Relaxed surfaces of NaAlSi3O8 (P-1)

Miller indices refer to the conventional cell with roughly a = 7.2 Å, b = 7.4 Å, c = 7.7 Å, alpha = 115.1°, beta = 107.3°, gamma = 100.5°. A slab's termination, or an adsorbate's site, needn't be the most stable one. Unless it was free, the lattice is the bulk crystal's, which may come from another functional.

A (100) slab (4 Al, 4 Na, 32 O and 12 Si atoms), relaxed in r2SCAN with the first 22 atoms held:
52
Lattice="7.4279 0 0 -3.2803 6.982 0 0 0 27.1669" pbc="T T F"
Si 6.659 1.16 11.287
Si -1.722 6.324 11.587
O 0.738 0.74 11.808
O 5.613 0.091 11.919
O -1.047 2.624 11.875
Si 1.224 5.921 12.068
O -0.235 6.631 12.149
Al 4.864 3.379 12.256
O 5.004 5.118 12.368
Na 1.816 2.666 12.658
O 1.537 5.032 13.368
O 4.147 2.952 13.799
Na 3.869 5.318 14.509
O 0.681 2.866 14.799
Al 0.821 4.604 14.911
O 5.919 1.353 15.018
Si 4.461 2.063 15.099
O 3.352 0.911 15.248
O -0.696 5.36 15.292
O 0.798 0.262 15.359
Si -0.021 1.66 15.58
Si -0.975 6.824 15.88
O -1.923 6.117 7.403
Na 1.394 1.128 8.21
O 1.786 5.846 8.401
Si -1.724 5.173 8.61
O -0.337 4.258 8.684
Al 5.208 0.471 8.844
O 3.866 1.493 8.814
O 4.54 4.058 8.873
O 2.027 3.24 9.003
Si 1.142 4.598 9.186
Si 3.575 2.952 9.479
O 6.589 1.049 9.667
O -1.638 6.084 10.004
O 1.225 4.934 10.785
O 3.644 2.899 11.089
O 2.04 5.085 16.078
O 4.46 3.05 16.382
O -0.106 1.9 17.162
O -0.904 6.935 17.5
Si 2.109 5.032 17.688
Si 4.543 3.386 17.981
O 3.657 4.744 18.164
Al 3.756 0.531 18.323
O 1.144 3.926 18.294
O 1.819 6.491 18.353
O -1.407 3.726 18.483
Si -0.02 2.811 18.557
O 3.898 2.138 18.765
Na -3.138 6.856 18.957
O 0.18 1.867 19.764

A (010) slab (4 Al, 4 Na, 32 O and 12 Si atoms), relaxed in r2SCAN:
52
Lattice="7.1741 0 0 2.3131 7.3592 0 0 0 26.3551" pbc="T T F"
O 2.255 5.019 7.519
O 3.293 2.516 7.654
Si 2.075 3.475 7.827
O 7.793 3.023 8.134
O 0.23 0.213 8.348
O 6.313 7.347 8.406
Na 6.079 5.203 8.458
Si 3.969 1.466 8.85
Si 2.545 6.062 8.808
Al 7.015 1.72 9.094
O 5.368 2.212 9.21
O 3.903 5.494 9.44
O 8.493 5.698 9.819
O 2.973 1.858 10.113
O 7.629 1.826 10.733
O 6.197 5.11 10.889
Al 4.534 5.623 11.069
Si 7.674 5.633 11.208
Si 1.917 1.389 11.261
Na 5.706 2.819 11.688
O 4.318 7.214 11.687
O 7.702 7.081 11.956
O 3.847 4.364 12.065
O 8.36 4.55 12.194
O 2.317 2.244 12.624
Si 2.519 3.856 12.791
Si 7.774 7.351 13.564
O 5.664 1.604 13.732
O 9.107 6.657 14.161
O 6.446 6.843 14.29
O 2.591 4.126 14.399
Na 2.275 1.029 14.667
O 5.975 3.993 14.668
Si 6.063 2.458 15.094
Si 2.619 5.574 15.148
Al 5.759 5.585 15.287
O 4.096 6.097 15.467
O 7.525 2.022 15.622
O 5.008 1.99 16.242
O 1.801 5.509 16.536
O 6.39 5.713 16.915
O 2.613 1.636 17.145
Al 0.965 2.128 17.261
Si 4.011 2.382 17.505
Si 7.748 5.145 17.547
O 3.981 3.861 17.949
Na 4.214 6.004 17.897
O 7.75 3.635 18.007
O 7.361 0.825 18.221
Si 5.905 0.373 18.528
O 4.688 1.331 18.701
O 8.038 6.188 18.836

A (10-1) slab (4 Al, 4 Na, 32 O and 12 Si atoms), relaxed in r2SCAN with the first 16 atoms held:
52
Lattice="7.4279 0 0 2.8421 7.5339 0 0 0 26.295" pbc="T T F"
O 8.226 7.064 11.33
O 8.284 3.4 11.548
Si 9.733 7.283 11.963
O 4.818 4.202 12.151
Na 7.149 5.322 12.513
O 6.918 1.156 12.741
O 2.584 6.008 12.892
Al 8.144 2.384 12.964
Al 4.101 5.284 13.331
O 2.233 1.66 13.403
O 5.327 6.513 13.554
Na 5.096 2.347 13.782
O 7.427 3.466 14.144
Si 2.512 0.386 14.332
O 3.961 4.268 14.747
O 4.019 0.605 14.965
O 6.522 5.547 7.437
O 6.749 2.814 7.611
Na 8.66 6.157 7.583
O 3.618 7.478 8.226
Si 6.653 4.285 8.32
Al 7.119 1.353 8.364
O 5.646 0.574 8.916
O 8.163 4.438 9.105
O 1.216 1.906 9.499
Si 1.578 0.246 9.602
O 5.617 4.107 9.616
O 3.153 0.026 9.872
Si 1.5 3.449 10.104
O 3.055 3.849 10.102
Si 4.681 0.519 10.199
Si 4.552 3.578 10.684
O 3.52 7.259 10.842
O 4.63 1.965 10.908
O 7.615 5.703 15.387
O 1.297 0.41 15.453
Si 7.693 4.091 15.611
Si 7.564 7.15 16.096
O 1.762 3.819 16.193
Si 3.317 4.22 16.191
O 6.249 0.109 16.423
O 6.628 3.561 16.679
Si 3.239 7.422 16.693
O 3.601 5.763 16.796
O 4.082 3.231 17.19
O 6.599 7.095 17.379
Al 5.126 6.316 17.931
Si 5.592 3.383 17.975
O 1.198 0.191 18.069
Na 3.585 1.511 18.712
O 5.496 4.854 18.684
O 5.723 2.122 18.858

A (1-11) slab (6 Al, 6 Na, 48 O and 18 Si atoms), relaxed in r2SCAN:
78
Lattice="8.121 0 0 -0.5562 9.324 0 0 0 28.7954" pbc="T T F"
O 5.948 0.225 7.987
O 0.118 8.242 8.187
O 3.427 1.043 8.339
Al 6.963 9.291 8.656
Si 4.639 0.122 8.856
O 0.102 5.629 9.198
O 4.092 3.599 9.265
Si 0.051 7.171 9.425
O 7.856 1.448 9.464
Si 3.478 2.208 9.535
Na 2.361 5.16 9.463
O 3.937 7.957 9.476
Na 6.36 4.307 9.827
O 6.533 7.74 9.832
O 4.621 1.108 10.389
O 2.139 2.127 10.389
Si 5.093 7.441 10.555
O 0.972 7.722 10.633
Si 0.569 1.887 10.754
O 4.78 5.961 11.003
O 0.053 3.357 11.256
O 2.23 4.922 11.783
O 5.064 8.498 11.788
O 0.49 0.78 11.914
Si 4.617 0.42 11.97
Al 1.003 8.713 12.028
Si 0.848 4.313 12.33
O 3.161 0 12.408
Al 3.846 5.287 12.364
O -0.217 5.47 12.722
O 4.723 3.883 12.837
O 5.339 1.377 13.044
O 0.485 7.933 13.507
O 1.142 3.347 13.598
O 3.781 6.375 13.74
Na 7.449 0.654 13.931
Si 4.863 2.719 13.905
Si -0.261 6.57 13.917
O 6.322 6.946 14.231
O 3.423 2.334 14.564
Si 1.885 2.71 14.879
Si 4.882 6.561 14.89
Na 2.295 8.626 14.864
O 5.964 2.905 15.055
O 0.482 5.933 15.198
O 1.139 1.347 15.288
O 4.406 7.903 15.751
O 5.022 5.397 15.959
O 1.841 3.81 16.073
Al 5.899 3.994 16.432
O 6.584 9.28 16.387
Si 0.776 4.967 16.466
Al 0.621 0.567 16.767
Si 5.128 8.86 16.825
O 1.134 8.5 16.881
O 4.681 0.782 17.008
O 7.515 4.358 17.012
O 1.571 5.923 17.54
O 4.965 3.319 17.792
Si 1.055 7.393 18.041
O 0.652 1.559 18.163
Si 4.652 1.839 18.24
O 7.606 7.153 18.406
O 5.124 8.172 18.406
O 3.212 1.54 18.963
Na 3.385 4.973 18.968
O 5.808 1.323 19.319
Na 7.384 4.12 19.332
Si 6.266 7.072 19.26
O 1.889 7.832 19.331
Si 1.573 2.109 19.37
O 5.653 5.681 19.531
O 1.522 3.651 19.597
Si 5.106 9.158 19.939
Al 2.226 9.313 20.139
O 6.318 8.237 20.456
O 1.506 1.038 20.609
O 3.797 9.055 20.808
